Relaxed surfaces of Li3CoMn2O6 (C2)

Miller indices refer to the conventional cell with roughly a = 5.3 Å, b = 8.7 Å, c = 5.2 Å, beta = 112.0°. A slab's termination, or an adsorbate's site, needn't be the most stable one. Unless it was free, the lattice is the bulk crystal's, which may come from another functional.

A (10-1) slab with CO added as an adsorbate (1 C, 4 Co, 12 Li, 8 Mn and 25 O atoms), relaxed in r2SCAN with the first 24 atoms held:
50
Lattice="5.7581 0 0 0 8.573 0 0 0 21.0916" pbc="T T F"
O 4.202 1.506 6.063
Mn 2.911 2.86 6.144
O 1.577 4.281 6.137
O 4.172 4.288 6.146
Mn 2.894 5.705 6.135
O 4.191 7.062 6.085
Co 2.937 0.013 6.203
Li 5.675 2.852 6.153
Li 5.666 5.73 6.168
Li 5.644 8.561 6.194
O 1.5 1.499 6.369
O 1.493 7.073 6.352
O 0.151 0.012 8.242
Li 4.292 1.45 8.245
Co 1.441 4.272 8.229
Li 4.251 4.276 8.246
Li 4.282 7.114 8.24
O 2.691 0.012 8.327
Mn 1.433 1.46 8.267
O 2.792 2.752 8.295
O 2.747 5.812 8.293
Mn 1.442 7.141 8.257
O 0.053 2.778 8.376
O 0.067 5.816 8.378
O 1.335 1.536 10.216
O 1.34 7.06 10.218
O 4.413 1.525 10.294
Mn 5.708 2.864 10.327
O 1.244 4.301 10.344
O 4.467 4.293 10.268
Mn 5.709 5.733 10.324
O 4.366 7.04 10.296
Li 2.903 8.568 10.335
Li 2.901 2.861 10.367
Li 2.881 5.709 10.364
Co 5.72 8.562 10.351
O 5.667 2.798 12.232
O 5.659 5.785 12.221
Li 1.548 4.272 12.341
O 2.994 0.007 12.427
O 5.585 0 12.448
Li 1.5 1.448 12.402
Mn 4.275 1.425 12.437
Li 1.49 7.143 12.407
Mn 4.257 7.152 12.421
O 2.988 2.799 12.484
O 2.971 5.785 12.484
Co 4.272 4.317 12.753
C 4.475 4.285 14.605
O 4.45 4.249 15.744

A (10-1) slab with CO added as an adsorbate (1 C, 4 Co, 12 Li, 8 Mn and 25 O atoms, net moment 2 μB), relaxed in r2SCAN with the first 24 atoms held:
50
Lattice="5.7581 0 0 0 8.573 0 0 0 21.0916" pbc="T T F"
O 4.202 1.506 6.063
Mn 2.911 2.86 6.144
O 1.577 4.281 6.137
O 4.172 4.288 6.146
Mn 2.894 5.705 6.135
O 4.191 7.062 6.085
Co 2.937 0.013 6.203
Li 5.675 2.852 6.153
Li 5.666 5.73 6.168
Li 5.644 8.561 6.194
O 1.5 1.499 6.369
O 1.493 7.073 6.352
O 0.151 0.012 8.242
Li 4.292 1.45 8.245
Co 1.441 4.272 8.229
Li 4.251 4.276 8.246
Li 4.282 7.114 8.24
O 2.691 0.012 8.327
Mn 1.433 1.46 8.267
O 2.792 2.752 8.295
O 2.747 5.812 8.293
Mn 1.442 7.141 8.257
O 0.053 2.778 8.376
O 0.067 5.816 8.378
O 1.328 1.533 10.217
O 1.356 7.061 10.207
O 1.258 4.305 10.341
O 4.47 4.308 10.265
Li 2.875 5.742 10.339
Mn 5.733 5.755 10.318
O 4.38 7.048 10.278
Li 2.911 0.007 10.359
O 4.403 1.538 10.436
Li 2.882 2.837 10.356
Mn 5.724 2.87 10.357
Co 5.727 8.557 10.354
O 5.712 2.842 12.23
O 5.668 5.814 12.216
O 5.58 0.027 12.41
Li 1.525 1.431 12.38
Li 1.522 4.314 12.395
Co 4.25 4.329 12.384
Li 1.504 7.154 12.421
Mn 4.238 7.177 12.42
O 2.968 8.563 12.352
Mn 4.302 1.463 12.495
O 3.003 2.795 12.457
O 2.967 5.8 12.515
C 4.313 1.478 14.335
O 4.315 1.502 15.479

A (10-1) slab with CO added as an adsorbate (1 C, 4 Co, 12 Li, 8 Mn and 25 O atoms), relaxed in r2SCAN with the first 24 atoms held:
50
Lattice="5.7581 0 0 0 8.573 0 0 0 21.0916" pbc="T T F"
O 4.202 1.506 6.063
Mn 2.911 2.86 6.144
O 1.577 4.281 6.137
O 4.172 4.288 6.146
Mn 2.894 5.705 6.135
O 4.191 7.062 6.085
Co 2.937 0.013 6.203
Li 5.675 2.852 6.153
Li 5.666 5.73 6.168
Li 5.644 8.561 6.194
O 1.5 1.499 6.369
O 1.493 7.073 6.352
O 0.151 0.012 8.242
Li 4.292 1.45 8.245
Co 1.441 4.272 8.229
Li 4.251 4.276 8.246
Li 4.282 7.114 8.24
O 2.691 0.012 8.327
Mn 1.433 1.46 8.267
O 2.792 2.752 8.295
O 2.747 5.812 8.293
Mn 1.442 7.141 8.257
O 0.053 2.778 8.376
O 0.067 5.816 8.378
O 1.333 1.53 10.215
O 1.346 7.064 10.217
O 4.409 1.526 10.299
Mn 5.715 2.855 10.335
O 4.464 4.298 10.266
Li 2.861 5.731 10.349
Mn 5.725 5.746 10.325
O 4.365 7.039 10.298
Li 2.912 8.562 10.344
Li 2.872 2.832 10.356
O 1.246 4.299 10.351
Co 5.715 8.559 10.359
O 5.663 2.785 12.235
O 5.657 5.787 12.22
O 2.993 0.001 12.447
Li 1.496 1.438 12.415
Co 4.215 4.3 12.383
Li 1.488 7.139 12.426
Mn 4.255 7.15 12.448
Mn 4.272 1.415 12.458
O 2.975 2.768 12.52
Li 1.463 4.276 12.473
O 2.965 5.8 12.54
O 5.592 8.568 12.453
C 1.73 4.271 14.802
O 2.27 4.262 15.791

A (10-1) slab with H2O added as an adsorbate (4 Co, 2 H, 12 Li, 8 Mn and 25 O atoms), relaxed in r2SCAN with the first 24 atoms held:
51
Lattice="5.7581 0 0 0 8.573 0 0 0 21.0916" pbc="T T F"
O 4.202 1.506 6.063
Mn 2.911 2.86 6.144
O 1.577 4.281 6.137
O 4.172 4.288 6.146
Mn 2.894 5.705 6.135
O 4.191 7.062 6.085
Co 2.937 0.013 6.203
Li 5.675 2.852 6.153
Li 5.666 5.73 6.168
Li 5.644 8.561 6.194
O 1.5 1.499 6.369
O 1.493 7.073 6.352
O 0.151 0.012 8.242
Li 4.292 1.45 8.245
Co 1.441 4.272 8.229
Li 4.251 4.276 8.246
Li 4.282 7.114 8.24
O 2.691 0.012 8.327
Mn 1.433 1.46 8.267
O 2.792 2.752 8.295
O 2.747 5.812 8.293
Mn 1.442 7.141 8.257
O 0.053 2.778 8.376
O 0.067 5.816 8.378
O 1.335 1.53 10.218
O 1.343 7.064 10.216
O 4.409 1.528 10.303
Li 2.882 2.827 10.346
Mn 5.709 2.85 10.337
O 1.248 4.298 10.347
O 4.462 4.295 10.267
Li 2.863 5.734 10.343
Mn 5.725 5.745 10.322
O 4.363 7.036 10.297
Li 2.917 0 10.35
Co 5.708 8.56 10.358
O 5.671 2.791 12.236
O 5.66 5.783 12.22
Li 1.486 1.435 12.378
Li 1.499 4.279 12.392
Co 4.224 4.3 12.384
Li 1.486 7.135 12.426
Mn 4.247 7.142 12.443
O 5.589 8.557 12.449
Mn 4.285 1.405 12.521
O 2.957 5.787 12.531
O 2.987 8.564 12.456
O 2.957 2.782 12.57
H 3.325 2.415 14.432
O 3.992 1.897 14.927
H 3.497 1.198 15.364

A (10-1) slab (4 Co, 12 Li, 8 Mn and 24 O atoms), relaxed in r2SCAN with the first 24 atoms held:
48
Lattice="5.7581 0 0 0 8.573 0 0 0 21.0916" pbc="T T F"
O 4.202 1.506 6.063
Mn 2.911 2.86 6.144
O 1.577 4.281 6.137
O 4.172 4.288 6.146
Mn 2.894 5.705 6.135
O 4.191 7.062 6.085
Co 2.937 0.013 6.203
Li 5.675 2.852 6.153
Li 5.666 5.73 6.168
Li 5.644 8.561 6.194
O 1.5 1.499 6.369
O 1.493 7.073 6.352
O 0.151 0.012 8.242
Li 4.292 1.45 8.245
Co 1.441 4.272 8.229
Li 4.251 4.276 8.246
Li 4.282 7.114 8.24
O 2.691 0.012 8.327
Mn 1.433 1.46 8.267
O 2.792 2.752 8.295
O 2.747 5.812 8.293
Mn 1.442 7.141 8.257
O 0.053 2.778 8.376
O 0.067 5.816 8.378
O 1.331 1.53 10.215
O 1.346 7.064 10.217
O 4.41 1.526 10.3
Mn 5.715 2.854 10.336
O 1.249 4.297 10.349
O 4.466 4.297 10.265
Li 2.863 5.735 10.347
Mn 5.725 5.747 10.325
O 4.366 7.038 10.297
Li 2.909 8.567 10.346
Li 2.874 2.827 10.354
Co 5.715 8.558 10.36
O 5.665 2.785 12.24
O 5.657 5.785 12.223
O 2.987 0.002 12.448
Li 1.491 1.44 12.436
Li 1.512 4.273 12.396
Co 4.219 4.299 12.385
Li 1.484 7.137 12.435
Mn 4.247 7.147 12.447
Mn 4.265 1.419 12.461
O 2.967 2.775 12.509
O 2.956 5.793 12.525
O 5.581 8.567 12.453

A (10-1) slab (4 Co, 12 Li, 8 Mn and 24 O atoms), relaxed in HSE06+D4 with the first 24 atoms held:
48
Lattice="5.7581 0 0 0 8.573 0 0 0 21.0916" pbc="T T F"
O 4.202 1.506 6.063
Mn 2.911 2.86 6.144
O 1.577 4.281 6.137
O 4.172 4.288 6.146
Mn 2.894 5.705 6.135
O 4.191 7.062 6.085
Co 2.937 0.013 6.203
Li 5.675 2.852 6.153
Li 5.666 5.73 6.168
Li 5.644 8.561 6.194
O 1.5 1.499 6.369
O 1.493 7.073 6.352
O 0.151 0.012 8.242
Li 4.292 1.45 8.245
Co 1.441 4.272 8.229
Li 4.251 4.276 8.246
Li 4.282 7.114 8.24
O 2.691 0.012 8.327
Mn 1.433 1.46 8.267
O 2.792 2.752 8.295
O 2.747 5.812 8.293
Mn 1.442 7.141 8.257
O 0.053 2.778 8.376
O 0.067 5.816 8.378
O 1.302 1.509 10.21
O 4.485 4.3 10.208
O 1.312 7.089 10.203
Co 5.74 0.003 10.336
O 4.445 1.503 10.275
Li 2.889 2.846 10.345
Mn 5.719 2.857 10.316
Li 2.881 5.735 10.342
Mn 5.721 5.735 10.309
O 4.433 7.083 10.272
Li 2.946 8.569 10.324
O 1.237 4.299 10.362
O 5.636 2.818 12.199
O 5.633 5.772 12.195
Li 1.612 4.296 12.347
O 2.983 0.007 12.402
Li 1.497 1.439 12.387
Mn 4.262 1.426 12.429
O 3.001 2.817 12.447
Co 4.275 4.291 12.368
O 3 5.768 12.447
Li 1.492 7.154 12.379
Mn 4.257 7.157 12.426
O 5.556 0.008 12.521

A (10-1) slab with CO added as an adsorbate (1 C, 4 Co, 12 Li, 8 Mn and 25 O atoms), relaxed in HSE06+D4 with the first 24 atoms held:
50
Lattice="5.7581 0 0 0 8.573 0 0 0 21.0916" pbc="T T F"
O 4.202 1.506 6.063
Mn 2.911 2.86 6.144
O 1.577 4.281 6.137
O 4.172 4.288 6.146
Mn 2.894 5.705 6.135
O 4.191 7.062 6.085
Co 2.937 0.013 6.203
Li 5.675 2.852 6.153
Li 5.666 5.73 6.168
Li 5.644 8.561 6.194
O 1.5 1.499 6.369
O 1.493 7.073 6.352
O 0.151 0.012 8.242
Li 4.292 1.45 8.245
Co 1.441 4.272 8.229
Li 4.251 4.276 8.246
Li 4.282 7.114 8.24
O 2.691 0.012 8.327
Mn 1.433 1.46 8.267
O 2.792 2.752 8.295
O 2.747 5.812 8.293
Mn 1.442 7.141 8.257
O 0.053 2.778 8.376
O 0.067 5.816 8.378
O 1.304 1.508 10.208
O 4.484 4.297 10.227
O 1.311 7.086 10.203
Li 2.942 0.003 10.316
Co 5.742 0.005 10.331
O 4.447 1.504 10.272
Li 2.908 2.863 10.345
Mn 5.716 2.862 10.314
Li 2.894 5.725 10.346
Mn 5.718 5.729 10.309
O 4.436 7.086 10.268
O 1.236 4.301 10.358
O 5.659 2.806 12.191
O 5.634 5.778 12.198
Li 1.637 4.299 12.309
O 2.984 0.017 12.391
Li 1.501 1.439 12.368
Mn 4.27 1.428 12.413
O 3.016 2.829 12.43
O 2.997 5.778 12.425
Li 1.488 7.163 12.366
Mn 4.254 7.164 12.409
O 5.555 0.009 12.518
Co 4.323 4.295 12.591
C 4.414 4.294 14.507
O 4.252 4.286 15.624

A (10-1) slab with H2O added as an adsorbate (4 Co, 2 H, 12 Li, 8 Mn and 25 O atoms, net moment 2 μB), relaxed in HSE06+D4 with the first 24 atoms held:
51
Lattice="5.7581 0 0 0 8.573 0 0 0 21.0916" pbc="T T F"
O 4.202 1.506 6.063
Mn 2.911 2.86 6.144
O 1.577 4.281 6.137
O 4.172 4.288 6.146
Mn 2.894 5.705 6.135
O 4.191 7.062 6.085
Co 2.937 0.013 6.203
Li 5.675 2.852 6.153
Li 5.666 5.73 6.168
Li 5.644 8.561 6.194
O 1.5 1.499 6.369
O 1.493 7.073 6.352
O 0.151 0.012 8.242
Li 4.292 1.45 8.245
Co 1.441 4.272 8.229
Li 4.251 4.276 8.246
Li 4.282 7.114 8.24
O 2.691 0.012 8.327
Mn 1.433 1.46 8.267
O 2.792 2.752 8.295
O 2.747 5.812 8.293
Mn 1.442 7.141 8.257
O 0.053 2.778 8.376
O 0.067 5.816 8.378
O 1.312 1.508 10.204
O 4.486 4.295 10.247
O 1.313 7.095 10.193
Li 2.956 0.006 10.331
Co 5.74 0.003 10.334
O 4.45 1.503 10.279
Li 2.89 2.812 10.333
Mn 5.723 2.846 10.326
Mn 5.733 5.74 10.312
Li 2.874 5.76 10.328
O 4.431 7.075 10.269
O 1.242 4.3 10.364
O 5.673 2.782 12.195
O 5.668 5.801 12.187
Li 1.523 4.294 12.344
Li 1.488 1.419 12.358
Co 4.222 4.302 12.362
Li 1.49 7.16 12.392
Mn 4.259 7.163 12.421
O 2.994 8.571 12.406
Mn 4.288 1.398 12.49
O 2.957 2.771 12.518
O 2.963 5.816 12.469
O 5.577 8.564 12.51
H 3.258 2.442 14.33
O 3.917 1.976 14.886
H 3.427 1.309 15.37
